Relaxed point defects in Hf8Zr2NiSb5 (I422)

Each is one defect in a periodic cell, named by the atoms that it adds and removes. Nearby atoms may have rearranged, and its site needn't be the most stable one. Unless it was free, the lattice is the bulk crystal's, which may come from another functional.

One Hf vacancy (Hf23Ni3Sb15Zr6), relaxed in r2SCAN:
47
Lattice="0 11.0025 0 5.5012 -5.5012 8.267 22.0049 0 16.5339" pbc="T T T"
Sb 1.837 7.311 1.38
Sb 3.676 -1.815 4.133
Hf 4.662 3.119 4.084
Hf 3.133 6.341 4.073
Zr 5.479 0.008 5.516
Sb 5.507 5.49 5.498
Hf 8.651 0.839 6.867
Hf 6.338 3.1 6.918
Hf 7.877 6.329 6.909
Sb 7.344 9.207 6.855
Hf 4.725 -3.173 7.03
Ni 5.511 5.394 8.209
Zr 5.501 0.046 8.265
Sb 11 -0.017 8.28
Sb 9.126 -3.706 9.642
Hf 7.89 4.626 9.583
Hf 8.623 -0.86 9.716
Hf 10.188 2.372 9.695
Sb 12.833 3.682 9.663
Hf 11.834 8.626 9.696
Ni 10.96 -0.032 11.008
Zr 10.997 5.506 11.013
Hf 13.388 -0.842 12.335
Sb 14.681 1.836 12.393
Hf 11.828 2.369 12.366
Hf 14.224 4.702 12.419
Sb 12.824 7.304 12.397
Hf 15.689 7.866 12.474
Zr 16.487 0.038 13.779
Ni 16.487 5.519 13.801
Sb 14.7 -1.808 15.149
Sb 18.345 1.824 15.123
Hf 15.69 3.123 15.107
Hf 18.904 4.659 15.144
Hf 17.329 7.865 15.138
Sb 20.178 7.324 15.175
Hf 19.624 10.18 15.175
Zr 16.532 0.013 16.537
Hf 19.586 0.825 17.841
Hf 21.206 -2.351 17.898
Sb 20.234 3.673 17.925
Hf 18.856 -4.665 17.963
Sb 22.088 0.212 19.092
Zr 22.005 5.547 19.307
Hf 22.8 -2.272 20.671
Hf 24.375 0.823 20.736
Sb 23.822 3.707 20.716

One Zr vacancy (Hf24Ni3Sb15Zr5, net moment 0.6 μB), relaxed in r2SCAN:
47
Lattice="0 11.0025 0 5.5012 -5.5012 8.267 22.0049 0 16.5339" pbc="T T T"
Ni 0 0 0
Hf 4.658 3.112 4.107
Hf 3.123 6.342 4.067
Sb 3.698 -1.803 4.19
Sb 5.501 5.501 5.48
Zr 5.501 0 5.678
Hf 8.683 0.864 6.827
Hf 4.665 -3.159 6.912
Hf 6.337 3.159 6.912
Hf 7.848 6.352 6.925
Sb 7.285 -1.754 7.054
Sb 11.002 0 8.267
Zr 11.002 5.501 8.267
Sb 7.285 1.754 9.48
Hf 7.848 4.651 9.609
Hf 8.683 -0.864 9.706
Hf 10.167 2.386 9.685
Sb 12.811 3.721 9.665
Sb 9.193 7.281 9.665
Hf 11.838 8.616 9.685
Ni 11.002 0 11.016
Zr 11.002 5.501 11.087
Hf 13.38 -0.84 12.334
Sb 14.701 1.803 12.344
Hf 11.846 2.389 12.374
Hf 15.66 7.89 12.427
Sb 12.805 -3.698 12.457
Hf 14.126 4.661 12.466
Zr 16.504 0 13.714
Ni 16.504 5.501 13.785
Sb 14.695 -1.78 15.136
Sb 18.313 1.78 15.136
Hf 15.668 3.115 15.116
Hf 18.823 4.637 15.094
Hf 17.339 7.888 15.116
Hf 19.658 10.152 15.191
Sb 20.221 7.255 15.321
Sb 20.221 3.747 17.747
Hf 21.169 -2.342 17.889
Hf 19.658 0.851 17.876
Hf 22.841 2.342 17.889
Hf 18.823 -4.637 17.973
Zr 22.005 5.501 19.123
Sb 22.005 0 19.321
Sb 23.808 3.698 20.611
Hf 22.848 -2.389 20.694
Hf 24.383 0.84 20.733

One Ni vacancy (Hf24Ni2Sb15Zr6, net moment 0.3 μB), relaxed in r2SCAN:
47
Lattice="0 11.0025 0 5.5012 -5.5012 8.267 22.0049 0 16.5339" pbc="T T T"
Zr 0 5.501 0
Sb 1.816 7.316 1.383
Sb 3.685 -1.816 4.133
Hf 4.673 3.14 4.081
Hf 3.14 6.329 4.081
Zr 5.501 0 5.517
Sb 5.501 5.501 5.554
Hf 8.628 0.838 6.85
Hf 4.676 -3.123 6.944
Sb 7.317 -1.815 6.884
Hf 6.326 3.123 6.944
Hf 7.88 6.326 6.944
Sb 11.002 0 8.267
Zr 11.002 5.501 8.267
Hf 7.88 4.676 9.59
Hf 8.628 -0.838 9.684
Hf 10.164 2.375 9.684
Sb 12.817 3.685 9.65
Sb 9.188 7.317 9.65
Hf 11.841 8.628 9.684
Ni 11.002 0 11.03
Zr 11.002 5.501 11.017
Hf 13.364 -0.828 12.348
Hf 11.831 2.361 12.348
Sb 12.818 -3.685 12.4
Sb 14.688 1.816 12.4
Hf 14.142 4.673 12.453
Hf 15.676 7.863 12.453
Zr 16.504 0 13.784
Ni 16.504 5.501 13.771
Hf 15.665 3.126 15.117
Hf 18.879 4.663 15.117
Hf 17.342 7.876 15.117
Sb 14.689 -1.816 15.151
Sb 18.318 1.816 15.151
Hf 19.626 10.177 15.211
Hf 21.18 -2.379 17.857
Hf 19.626 0.825 17.857
Hf 22.83 2.379 17.857
Sb 20.189 3.687 17.917
Hf 18.879 -4.663 17.951
Sb 22.005 0 19.246
Zr 22.005 5.501 19.284
Hf 22.833 -2.361 20.72
Hf 24.366 0.828 20.72
Sb 23.821 3.685 20.667
Sb 25.69 1.815 23.418

One Sb vacancy (Hf24Ni3Sb14Zr6, net moment 0.1 μB), relaxed in r2SCAN:
47
Lattice="0 11.0025 0 5.5012 -5.5012 8.267 22.0049 0 16.5339" pbc="T T T"
Sb 1.803 7.336 1.391
Sb 3.666 -1.803 4.12
Hf 4.655 3.117 4.072
Hf 3.117 6.347 4.072
Zr 5.501 0 5.506
Sb 5.501 5.501 5.484
Hf 4.676 -3.12 6.91
Sb 7.323 -1.822 6.889
Hf 8.621 0.825 6.868
Hf 6.326 3.12 6.91
Hf 7.883 6.326 6.91
Ni 5.501 5.501 8.203
Sb 11.002 0 8.294
Zr 11.002 5.501 8.272
Hf 7.684 4.736 9.632
Hf 8.618 -0.846 9.706
Hf 10.156 2.385 9.706
Sb 12.837 3.698 9.658
Sb 9.168 7.304 9.658
Hf 11.849 8.618 9.706
Ni 11.002 0 11.023
Zr 11.002 5.501 11.023
Hf 13.387 -0.846 12.339
Hf 11.849 2.385 12.339
Sb 14.701 1.835 12.387
Hf 14.321 4.736 12.413
Sb 12.837 7.304 12.387
Hf 15.738 7.684 12.413
Zr 16.504 0 13.773
Ni 16.504 5.501 13.842
Hf 15.678 3.12 15.135
Hf 18.885 4.676 15.135
Hf 17.329 7.883 15.135
Sb 14.682 -1.822 15.156
Sb 18.325 1.822 15.156
Hf 19.623 10.177 15.177
Zr 22.005 5.501 16.539
Hf 21.239 -2.183 17.899
Hf 19.822 0.766 17.899
Hf 22.771 2.183 17.899
Sb 20.202 3.666 17.925
Hf 18.888 -4.655 17.973
Zr 22.005 5.501 19.29
Hf 22.771 -2.183 20.68
Hf 24.188 0.766 20.68
Sb 23.808 3.666 20.654
Sb 25.684 1.822 23.423
